Relaxed surfaces of ZnP2 (P21/c)

Miller indices refer to the conventional cell with roughly a = 8.8 Å, b = 7.3 Å, c = 7.5 Å, beta = 102.4°. A slab's termination, or an adsorbate's site, needn't be the most stable one. Unless it was free, the lattice is the bulk crystal's, which may come from another functional.

A (100) slab with O added as an adsorbate (1 O, 16 P and 8 Zn atoms), relaxed in r2SCAN with the first 12 atoms held:
25
Lattice="7.2645 0 0 0 7.5331 0 0 0 20.6944" pbc="T T F"
P 3.22 0.988 5.711
P 0.412 4.755 5.711
Zn 0.894 0.95 6.096
Zn 2.739 4.717 6.096
P 0.076 2.969 6.98
P 3.556 6.735 6.98
P 3.488 2.71 7.082
P 0.144 6.476 7.082
P 1.731 2.798 8.434
Zn 5.466 2.854 8.385
P 1.902 6.564 8.434
Zn 5.431 6.621 8.385
Zn 1.794 0.922 9.799
P 5.527 0.947 9.775
Zn 1.826 4.661 9.799
P 5.369 4.749 9.777
P 3.749 1.07 11.118
P 7.132 4.797 11.101
P 7.195 0.833 11.201
P 3.684 4.55 11.21
Zn 6.367 2.823 12.121
Zn 4.198 6.588 12.192
P 4.039 2.783 12.497
P 7.182 6.547 12.549
O 5.781 6.554 13.253

A (100) slab with O added as an adsorbate (1 O, 16 P and 8 Zn atoms), relaxed in r2SCAN with the first 12 atoms held:
25
Lattice="7.2645 0 0 0 7.5331 0 0 0 20.6944" pbc="T T F"
P 3.22 0.988 5.711
P 0.412 4.755 5.711
Zn 0.894 0.95 6.096
Zn 2.739 4.717 6.096
P 0.076 2.969 6.98
P 3.556 6.735 6.98
P 3.488 2.71 7.082
P 0.144 6.476 7.082
P 1.731 2.798 8.434
Zn 5.466 2.854 8.385
P 1.902 6.564 8.434
Zn 5.431 6.621 8.385
Zn 1.802 0.916 9.801
P 5.528 0.958 9.776
Zn 1.834 4.666 9.801
P 5.358 4.739 9.776
P 3.751 1.067 11.127
P 7.126 4.767 11.093
P 7.196 0.853 11.204
P 3.682 4.551 11.226
Zn 4.368 6.582 12.142
Zn 6.347 2.819 12.152
P 6.706 6.547 12.424
P 4.018 2.78 12.506
O 0.314 6.496 13.636

A (100) slab with O added as an adsorbate (1 O, 16 P and 8 Zn atoms), relaxed in r2SCAN with the first 12 atoms held:
25
Lattice="7.2645 0 0 0 7.5331 0 0 0 20.6944" pbc="T T F"
P 3.22 0.988 5.711
P 0.412 4.755 5.711
Zn 0.894 0.95 6.096
Zn 2.739 4.717 6.096
P 0.076 2.969 6.98
P 3.556 6.735 6.98
P 3.488 2.71 7.082
P 0.144 6.476 7.082
P 1.731 2.798 8.434
Zn 5.466 2.854 8.385
P 1.902 6.564 8.434
Zn 5.431 6.621 8.385
P 5.281 4.729 9.729
Zn 1.868 0.93 9.788
Zn 1.785 4.671 9.81
P 5.615 0.914 9.851
P 7.042 4.844 11.082
P 3.807 1.03 11.161
P 0.048 1.132 11.219
P 3.641 4.562 11.202
Zn 6.272 2.953 12.123
Zn 4.514 6.536 12.141
O 0.224 0.036 12.429
P 3.984 2.794 12.502
P 6.734 6.125 12.803

A (100) slab with S added as an adsorbate (16 P, 1 S and 8 Zn atoms), relaxed in r2SCAN with the first 12 atoms held:
25
Lattice="7.2645 0 0 0 7.5331 0 0 0 20.6944" pbc="T T F"
P 3.22 0.988 5.711
P 0.412 4.755 5.711
Zn 0.894 0.95 6.096
Zn 2.739 4.717 6.096
P 0.076 2.969 6.98
P 3.556 6.735 6.98
P 3.488 2.71 7.082
P 0.144 6.476 7.082
P 1.731 2.798 8.434
Zn 5.466 2.854 8.385
P 1.902 6.564 8.434
Zn 5.431 6.621 8.385
Zn 1.794 0.921 9.796
P 5.515 0.945 9.779
Zn 1.829 4.662 9.796
P 5.369 4.75 9.777
P 3.742 1.051 11.121
P 7.128 4.788 11.106
P 7.187 0.85 11.199
P 3.685 4.575 11.206
Zn 6.33 2.826 12.168
Zn 4.176 6.593 12.297
P 4.006 2.788 12.483
P 0.075 6.551 12.466
S 5.792 6.558 13.867

A (100) slab with S added as an adsorbate (16 P, 1 S and 8 Zn atoms), relaxed in r2SCAN with the first 12 atoms held:
25
Lattice="7.2645 0 0 0 7.5331 0 0 0 20.6944" pbc="T T F"
P 3.22 0.988 5.711
P 0.412 4.755 5.711
Zn 0.894 0.95 6.096
Zn 2.739 4.717 6.096
P 0.076 2.969 6.98
P 3.556 6.735 6.98
P 3.488 2.71 7.082
P 0.144 6.476 7.082
P 1.731 2.798 8.434
Zn 5.466 2.854 8.385
P 1.902 6.564 8.434
Zn 5.431 6.621 8.385
Zn 1.816 0.911 9.809
P 5.524 0.962 9.766
Zn 1.847 4.671 9.808
P 5.357 4.735 9.762
P 3.767 1.061 11.14
P 7.121 4.772 11.077
P 7.19 0.855 11.189
P 3.701 4.56 11.231
Zn 6.358 2.824 12.165
Zn 4.367 6.583 12.195
P 6.774 6.55 12.397
P 4.03 2.784 12.511
S 0.863 6.473 13.832

A (100) slab (16 P and 8 Zn atoms), relaxed in r2SCAN with the first 12 atoms held:
24
Lattice="7.2645 0 0 0 7.5331 0 0 0 20.6944" pbc="T T F"
P 3.22 0.988 5.711
P 0.412 4.755 5.711
Zn 0.894 0.95 6.096
Zn 2.739 4.717 6.096
P 0.076 2.969 6.98
P 3.556 6.735 6.98
P 3.488 2.71 7.082
P 0.144 6.476 7.082
P 1.731 2.798 8.434
Zn 5.466 2.854 8.385
P 1.902 6.564 8.434
Zn 5.431 6.621 8.385
Zn 1.8 0.907 9.81
P 5.532 0.964 9.76
Zn 1.833 4.674 9.81
P 5.363 4.732 9.76
P 3.776 1.056 11.114
P 7.121 4.822 11.113
P 7.188 0.797 11.214
P 3.709 4.562 11.215
Zn 6.375 2.815 12.1
Zn 4.528 6.581 12.098
P 4.049 2.778 12.484
P 6.853 6.545 12.484

A (100) slab (16 P and 8 Zn atoms), relaxed in HSE06+D4 with the first 12 atoms held:
24
Lattice="7.2645 0 0 0 7.5331 0 0 0 20.6944" pbc="T T F"
P 3.22 0.988 5.711
P 0.412 4.755 5.711
Zn 0.894 0.95 6.096
Zn 2.739 4.717 6.096
P 0.076 2.969 6.98
P 3.556 6.735 6.98
P 3.488 2.71 7.082
P 0.144 6.476 7.082
P 1.731 2.798 8.434
Zn 5.466 2.854 8.385
P 1.902 6.564 8.434
Zn 5.431 6.621 8.385
Zn 1.802 0.907 9.802
P 5.542 0.965 9.757
Zn 1.83 4.673 9.802
P 5.354 4.732 9.757
P 3.792 1.058 11.085
P 7.105 4.824 11.085
P 7.184 0.777 11.198
P 3.713 4.543 11.198
Zn 6.39 2.807 12.09
Zn 4.506 6.573 12.09
P 4.053 2.766 12.452
P 6.844 6.532 12.452

A (100) slab with O added as an adsorbate (1 O, 16 P and 8 Zn atoms), relaxed in HSE06+D4 with the first 12 atoms held:
25
Lattice="7.2645 0 0 0 7.5331 0 0 0 20.6944" pbc="T T F"
P 3.22 0.988 5.711
P 0.412 4.755 5.711
Zn 0.894 0.95 6.096
Zn 2.739 4.717 6.096
P 0.076 2.969 6.98
P 3.556 6.735 6.98
P 3.488 2.71 7.082
P 0.144 6.476 7.082
P 1.731 2.798 8.434
Zn 5.466 2.854 8.385
P 1.902 6.564 8.434
Zn 5.431 6.621 8.385
Zn 1.797 0.92 9.791
P 5.53 0.949 9.77
Zn 1.827 4.662 9.792
P 5.364 4.749 9.772
P 3.766 1.071 11.094
P 7.119 4.807 11.078
P 7.188 0.817 11.183
P 3.695 4.541 11.193
Zn 6.384 2.82 12.116
Zn 4.199 6.585 12.192
P 4.046 2.778 12.461
P 7.187 6.541 12.509
O 5.798 6.55 13.23

A (100) slab with S added as an adsorbate (16 P, 1 S and 8 Zn atoms), relaxed in HSE06+D4 with the first 12 atoms held:
25
Lattice="7.2645 0 0 0 7.5331 0 0 0 20.6944" pbc="T T F"
P 3.22 0.988 5.711
P 0.412 4.755 5.711
Zn 0.894 0.95 6.096
Zn 2.739 4.717 6.096
P 0.076 2.969 6.98
P 3.556 6.735 6.98
P 3.488 2.71 7.082
P 0.144 6.476 7.082
P 1.731 2.798 8.434
Zn 5.466 2.854 8.385
P 1.902 6.564 8.434
Zn 5.431 6.621 8.385
Zn 1.791 0.921 9.787
P 5.512 0.946 9.778
Zn 1.826 4.662 9.787
P 5.356 4.751 9.776
P 3.751 1.057 11.1
P 7.113 4.791 11.077
P 7.178 0.837 11.178
P 3.687 4.559 11.192
Zn 6.347 2.823 12.169
Zn 4.162 6.588 12.281
P 0.077 6.543 12.415
P 4.013 2.782 12.455
S 5.81 6.549 13.825
